Relaxed structures from a DFT study of Mo(HCl)(NH)Cl4 adsorbed on Mo/N-terminated β-Mo2N(001)

They can include metastable forms and reference structures, such as a clean host or a free molecule. Learned potentials proposed many of the starting structures, and made any amorphous part.

A slab (Cl5H2Mo73N37, net moment 1.2 μB), relaxed in rev-vdW-DF2 with the first 72 atoms held:
117
Lattice="12.0037 0 0 -3.0009 9.0027 0 0 0 30" pbc="T T F"
Mo 1.511 1.5 6
Mo 7.512 1.5 6
Mo -1.49 4.501 6
Mo 4.511 4.501 6
Mo 1.51 7.502 6
Mo 7.512 7.502 6
N 0.01 0 6.094
N 6.012 0 6.094
N 3.011 3.001 6.094
N 9.013 3.001 6.094
N 0.01 6.002 6.094
N 6.012 6.002 6.094
Mo 4.511 1.5 6.189
Mo 10.513 1.5 6.189
Mo 1.511 4.501 6.189
Mo 7.512 4.501 6.189
Mo -1.49 7.502 6.189
Mo 4.511 7.502 6.189
Mo 3.011 0 7.997
Mo 9.013 0 7.997
Mo 0.01 3.001 7.997
Mo 6.012 3.001 7.997
Mo 3.011 6.002 7.997
Mo 9.013 6.002 7.997
N 1.511 1.5 8.091
N 7.512 1.5 8.091
N -1.49 4.501 8.091
N 4.511 4.501 8.091
N 1.51 7.502 8.091
N 7.512 7.502 8.091
Mo 0.01 0 8.185
Mo 6.012 0 8.185
Mo 3.011 3.001 8.185
Mo 9.013 3.001 8.185
Mo 0.01 6.002 8.185
Mo 6.012 6.002 8.185
Mo 4.511 1.5 9.993
Mo 10.513 1.5 9.993
Mo 1.511 4.501 9.993
Mo 7.512 4.501 9.993
Mo -1.49 7.502 9.993
Mo 4.511 7.502 9.993
N 3.011 0 10.088
N 9.013 0 10.088
N 0.01 3.001 10.088
N 6.012 3.001 10.088
N 3.011 6.002 10.088
N 9.013 6.002 10.088
Mo 1.511 1.5 10.182
Mo 7.512 1.5 10.182
Mo -1.49 4.501 10.182
Mo 4.511 4.501 10.182
Mo 1.51 7.502 10.182
Mo 7.512 7.502 10.182
Mo 0.01 0 11.99
Mo 6.012 0 11.99
Mo 3.011 3.001 11.99
Mo 9.013 3.001 11.99
Mo 0.01 6.002 11.99
Mo 6.012 6.002 11.99
N 4.511 1.5 12.084
N 10.513 1.5 12.084
N 1.511 4.501 12.084
N 7.512 4.501 12.084
N -1.49 7.502 12.084
N 4.511 7.502 12.084
Mo 3.011 0 12.178
Mo 9.013 0 12.178
Mo 0.01 3.001 12.178
Mo 6.012 3.001 12.178
Mo 3.011 6.002 12.178
Mo 9.013 6.002 12.178
N 0.015 -0.001 14.042
Mo 1.489 1.52 13.99
N 3.01 3.006 14.04
N 0.003 6.003 14.016
Mo 1.518 7.488 14.013
N 3.018 8.995 14.041
N 9.011 2.998 14.073
N 6.017 6.003 14.081
Mo 4.572 1.534 14.233
Mo 7.49 1.482 14.188
Mo -1.495 4.543 14.172
Mo 4.482 4.486 14.191
Mo 7.54 7.521 14.202
Mo 10.537 1.494 14.274
Mo 1.498 4.512 14.264
Mo 7.519 4.503 14.275
Mo -1.54 7.456 14.265
Mo 4.502 7.496 14.276
Mo 0.001 3.006 15.939
Mo 9.03 0.004 15.985
Mo 6.057 3.028 15.963
Mo 3.005 5.992 15.96
Mo 8.972 5.983 15.991
Mo 3.09 0.067 16.078
N 1.421 1.534 16.05
Mo 3.091 2.93 16.094
Mo 9.044 2.961 16.057
Mo -0.049 5.994 16.087
Mo 5.981 5.991 16.067
N 1.525 7.467 16.081
Mo 9.012 8.933 16.128
Mo 3.047 8.998 16.118
N 7.532 1.509 16.348
N 10.468 4.495 16.321
N 4.518 4.489 16.367
N 7.465 7.466 16.363
N 3.494 1.576 17.585
H 4.468 1.752 17.895
Cl -0.171 6.475 18.461
Cl 0.512 0.011 18.584
Cl 2.576 8.751 18.629
Mo -0.005 8.995 18.732
Cl 2.976 1.855 20.364
Cl -0.207 7.941 21.216
H 2.85 0.339 21.305

A slab (Cl5H2Mo73N37, net moment 1.2 μB), relaxed in rev-vdW-DF2 with the first 72 atoms held:
117
Lattice="12.0037 0 0 -3.0009 9.0027 0 0 0 30" pbc="T T F"
Mo 1.511 1.5 6
Mo 7.512 1.5 6
Mo -1.49 4.501 6
Mo 4.511 4.501 6
Mo 1.51 7.502 6
Mo 7.512 7.502 6
N 0.01 0 6.094
N 6.012 0 6.094
N 3.011 3.001 6.094
N 9.013 3.001 6.094
N 0.01 6.002 6.094
N 6.012 6.002 6.094
Mo 4.511 1.5 6.189
Mo 10.513 1.5 6.189
Mo 1.511 4.501 6.189
Mo 7.512 4.501 6.189
Mo -1.49 7.502 6.189
Mo 4.511 7.502 6.189
Mo 3.011 0 7.997
Mo 9.013 0 7.997
Mo 0.01 3.001 7.997
Mo 6.012 3.001 7.997
Mo 3.011 6.002 7.997
Mo 9.013 6.002 7.997
N 1.511 1.5 8.091
N 7.512 1.5 8.091
N -1.49 4.501 8.091
N 4.511 4.501 8.091
N 1.51 7.502 8.091
N 7.512 7.502 8.091
Mo 0.01 0 8.185
Mo 6.012 0 8.185
Mo 3.011 3.001 8.185
Mo 9.013 3.001 8.185
Mo 0.01 6.002 8.185
Mo 6.012 6.002 8.185
Mo 4.511 1.5 9.993
Mo 10.513 1.5 9.993
Mo 1.511 4.501 9.993
Mo 7.512 4.501 9.993
Mo -1.49 7.502 9.993
Mo 4.511 7.502 9.993
N 3.011 0 10.088
N 9.013 0 10.088
N 0.01 3.001 10.088
N 6.012 3.001 10.088
N 3.011 6.002 10.088
N 9.013 6.002 10.088
Mo 1.511 1.5 10.182
Mo 7.512 1.5 10.182
Mo -1.49 4.501 10.182
Mo 4.511 4.501 10.182
Mo 1.51 7.502 10.182
Mo 7.512 7.502 10.182
Mo 0.01 0 11.99
Mo 6.012 0 11.99
Mo 3.011 3.001 11.99
Mo 9.013 3.001 11.99
Mo 0.01 6.002 11.99
Mo 6.012 6.002 11.99
N 4.511 1.5 12.084
N 10.513 1.5 12.084
N 1.511 4.501 12.084
N 7.512 4.501 12.084
N -1.49 7.502 12.084
N 4.511 7.502 12.084
Mo 3.011 0 12.178
Mo 9.013 0 12.178
Mo 0.01 3.001 12.178
Mo 6.012 3.001 12.178
Mo 3.011 6.002 12.178
Mo 9.013 6.002 12.178
Mo 1.521 1.49 14.014
N 3.015 2.995 14.017
N 9.005 3.005 14.037
Mo -1.498 4.528 13.993
N 0.016 5.996 14.043
N -2.987 8.996 14.043
N 6.005 6.011 14.071
N 3.005 8.998 14.08
Mo 10.479 1.446 14.227
Mo 7.519 1.531 14.188
Mo 4.482 4.489 14.174
Mo 1.494 7.469 14.205
Mo 7.515 7.543 14.187
Mo 4.504 1.508 14.275
Mo 1.561 4.547 14.268
Mo 7.513 4.497 14.25
Mo -1.484 7.5 14.291
Mo 4.505 7.498 14.275
Mo 8.986 5.986 15.941
Mo 3.007 0.003 15.961
Mo 6.036 3.013 15.98
N -1.523 4.593 16.049
Mo 3.036 6.035 15.991
Mo 5.971 8.971 15.963
Mo 6.014 0.035 16.065
N 1.542 1.488 16.082
Mo -0.056 2.92 16.072
Mo 9.086 2.921 16.092
Mo 3.021 3.067 16.089
Mo 0.076 6.006 16.128
Mo 6.058 5.986 16.054
Mo 9.014 8.962 16.12
N 4.548 4.53 16.318
N 7.509 1.508 16.366
N 1.556 7.54 16.364
N 7.481 7.515 16.352
N 10.446 2.522 17.584
H 10.27 1.548 17.895
Cl 2.532 3.204 18.462
Cl 0.272 0.437 18.627
Cl -0.022 5.506 18.582
Mo 0.018 3.021 18.738
Cl 10.158 3.01 20.368
Cl 1.068 3.249 21.219
H -0.33 3.167 21.309

A slab (Cl5H2Mo73N37), relaxed in rev-vdW-DF2 with the first 72 atoms held:
117
Lattice="12.0037 0 0 -3.0009 9.0027 0 0 0 30" pbc="T T F"
Mo 1.511 1.5 6
Mo 7.512 1.5 6
Mo -1.49 4.501 6
Mo 4.511 4.501 6
Mo 1.51 7.502 6
Mo 7.512 7.502 6
N 0.01 0 6.094
N 6.012 0 6.094
N 3.011 3.001 6.094
N 9.013 3.001 6.094
N 0.01 6.002 6.094
N 6.012 6.002 6.094
Mo 4.511 1.5 6.189
Mo 10.513 1.5 6.189
Mo 1.511 4.501 6.189
Mo 7.512 4.501 6.189
Mo -1.49 7.502 6.189
Mo 4.511 7.502 6.189
Mo 3.011 0 7.997
Mo 9.013 0 7.997
Mo 0.01 3.001 7.997
Mo 6.012 3.001 7.997
Mo 3.011 6.002 7.997
Mo 9.013 6.002 7.997
N 1.511 1.5 8.091
N 7.512 1.5 8.091
N -1.49 4.501 8.091
N 4.511 4.501 8.091
N 1.51 7.502 8.091
N 7.512 7.502 8.091
Mo 0.01 0 8.185
Mo 6.012 0 8.185
Mo 3.011 3.001 8.185
Mo 9.013 3.001 8.185
Mo 0.01 6.002 8.185
Mo 6.012 6.002 8.185
Mo 4.511 1.5 9.993
Mo 10.513 1.5 9.993
Mo 1.511 4.501 9.993
Mo 7.512 4.501 9.993
Mo -1.49 7.502 9.993
Mo 4.511 7.502 9.993
N 3.011 0 10.088
N 9.013 0 10.088
N 0.01 3.001 10.088
N 6.012 3.001 10.088
N 3.011 6.002 10.088
N 9.013 6.002 10.088
Mo 1.511 1.5 10.182
Mo 7.512 1.5 10.182
Mo -1.49 4.501 10.182
Mo 4.511 4.501 10.182
Mo 1.51 7.502 10.182
Mo 7.512 7.502 10.182
Mo 0.01 0 11.99
Mo 6.012 0 11.99
Mo 3.011 3.001 11.99
Mo 9.013 3.001 11.99
Mo 0.01 6.002 11.99
Mo 6.012 6.002 11.99
N 4.511 1.5 12.084
N 10.513 1.5 12.084
N 1.511 4.501 12.084
N 7.512 4.501 12.084
N -1.49 7.502 12.084
N 4.511 7.502 12.084
Mo 3.011 0 12.178
Mo 9.013 0 12.178
Mo 0.01 3.001 12.178
Mo 6.012 3.001 12.178
Mo 3.011 6.002 12.178
Mo 9.013 6.002 12.178
N 0.003 6.005 14.047
N 6.005 5.983 14.021
N 3.031 8.988 14.033
N 8.991 8.992 14.037
Mo 1.495 1.503 14.051
Mo 7.536 1.477 14.13
N 3.019 3 14.149
N 9.009 3.007 14.063
Mo 1.505 7.513 14.122
Mo 7.5 7.487 14.143
Mo 4.475 1.485 14.221
Mo -1.491 4.502 14.173
Mo 4.542 4.472 14.211
Mo 7.574 4.579 14.239
Mo 10.502 1.503 14.263
Mo 1.512 4.498 14.258
Mo -1.484 7.507 14.258
Mo 4.543 7.506 14.272
Mo -0.005 8.982 15.923
Mo 0.002 0.013 16.026
Mo 6.023 0.025 16.012
Mo 9.028 0.03 15.974
Mo 0.02 3.017 15.955
Mo 0.028 5.986 16.032
Mo 2.975 6.012 15.987
Mo 9.046 6.011 15.972
Mo 5.949 2.952 16.099
Mo 8.991 3.029 16.054
Mo 6.141 6.044 16.093
N 1.49 1.48 16.151
N 7.547 1.493 16.314
Mo 3.049 2.853 16.283
N -1.485 4.51 16.349
N 1.484 7.545 16.261
N 7.577 7.556 16.299
N 4.585 4.667 16.356
N 4.633 2.126 17.445
H 4.652 1.341 18.112
Mo 4.514 3.973 18.342
Cl 2.93 5.952 18.444
Cl 6.205 5.849 18.555
Cl 2.301 2.837 18.686
Cl 6.457 2.738 19.552
H 5.501 3.501 20.691
Cl 4.305 4.307 20.922

A slab (Cl5H2Mo73N37), relaxed in rev-vdW-DF2 with the first 72 atoms held:
117
Lattice="12.0037 0 0 -3.0009 9.0027 0 0 0 30" pbc="T T F"
Mo 1.511 1.5 6
Mo 7.512 1.5 6
Mo -1.49 4.501 6
Mo 4.511 4.501 6
Mo 1.51 7.502 6
Mo 7.512 7.502 6
N 0.01 0 6.094
N 6.012 0 6.094
N 3.011 3.001 6.094
N 9.013 3.001 6.094
N 0.01 6.002 6.094
N 6.012 6.002 6.094
Mo 4.511 1.5 6.189
Mo 10.513 1.5 6.189
Mo 1.511 4.501 6.189
Mo 7.512 4.501 6.189
Mo -1.49 7.502 6.189
Mo 4.511 7.502 6.189
Mo 3.011 0 7.997
Mo 9.013 0 7.997
Mo 0.01 3.001 7.997
Mo 6.012 3.001 7.997
Mo 3.011 6.002 7.997
Mo 9.013 6.002 7.997
N 1.511 1.5 8.091
N 7.512 1.5 8.091
N -1.49 4.501 8.091
N 4.511 4.501 8.091
N 1.51 7.502 8.091
N 7.512 7.502 8.091
Mo 0.01 0 8.185
Mo 6.012 0 8.185
Mo 3.011 3.001 8.185
Mo 9.013 3.001 8.185
Mo 0.01 6.002 8.185
Mo 6.012 6.002 8.185
Mo 4.511 1.5 9.993
Mo 10.513 1.5 9.993
Mo 1.511 4.501 9.993
Mo 7.512 4.501 9.993
Mo -1.49 7.502 9.993
Mo 4.511 7.502 9.993
N 3.011 0 10.088
N 9.013 0 10.088
N 0.01 3.001 10.088
N 6.012 3.001 10.088
N 3.011 6.002 10.088
N 9.013 6.002 10.088
Mo 1.511 1.5 10.182
Mo 7.512 1.5 10.182
Mo -1.49 4.501 10.182
Mo 4.511 4.501 10.182
Mo 1.51 7.502 10.182
Mo 7.512 7.502 10.182
Mo 0.01 0 11.99
Mo 6.012 0 11.99
Mo 3.011 3.001 11.99
Mo 9.013 3.001 11.99
Mo 0.01 6.002 11.99
Mo 6.012 6.002 11.99
N 4.511 1.5 12.084
N 10.513 1.5 12.084
N 1.511 4.501 12.084
N 7.512 4.501 12.084
N -1.49 7.502 12.084
N 4.511 7.502 12.084
Mo 3.011 0 12.178
Mo 9.013 0 12.178
Mo 0.01 3.001 12.178
Mo 6.012 3.001 12.178
Mo 3.011 6.002 12.178
Mo 9.013 6.002 12.178
N 2.994 2.99 14.017
N 9.001 3.006 14.039
N 0.024 5.989 14.037
N 0.023 0.012 14.1
N 6.007 0.006 14.058
Mo -1.506 4.517 14.098
Mo 4.492 4.483 14.137
N 6.006 6.001 14.06
Mo 1.534 7.483 14.14
Mo 1.487 1.548 14.188
Mo 7.507 1.498 14.158
Mo 10.481 1.488 14.219
Mo 1.574 4.535 14.249
Mo 7.534 7.513 14.163
Mo 4.495 1.516 14.275
Mo 7.538 4.533 14.26
Mo -1.494 7.478 14.256
Mo 4.51 7.507 14.27
Mo 5.984 0.027 16.047
Mo 8.972 0.01 15.951
Mo 6.04 3.013 15.958
Mo 9.004 3.012 16.026
Mo 0.038 5.952 16.028
Mo 3.044 6.007 15.965
Mo 6.041 6.022 16.05
Mo 9.018 6.043 15.983
Mo 0.012 8.92 15.985
Mo 11.83 0.063 16.149
Mo 3.063 3.081 16.1
N 10.459 4.545 16.23
N 1.636 1.476 16.337
N 7.504 1.503 16.338
Mo -0.037 2.965 16.327
N 4.583 4.537 16.285
N 1.564 7.44 16.284
N 7.478 7.496 16.352
N 11.156 1.44 17.512
H 10.367 1.46 18.172
Mo 1.02 1.485 18.349
Cl -0.196 8.73 18.442
Cl 3.139 2.959 18.55
Cl 0.02 3.771 18.718
Cl 8.765 8.532 19.527
H 0.554 0.474 20.718
Cl 1.356 1.643 20.946
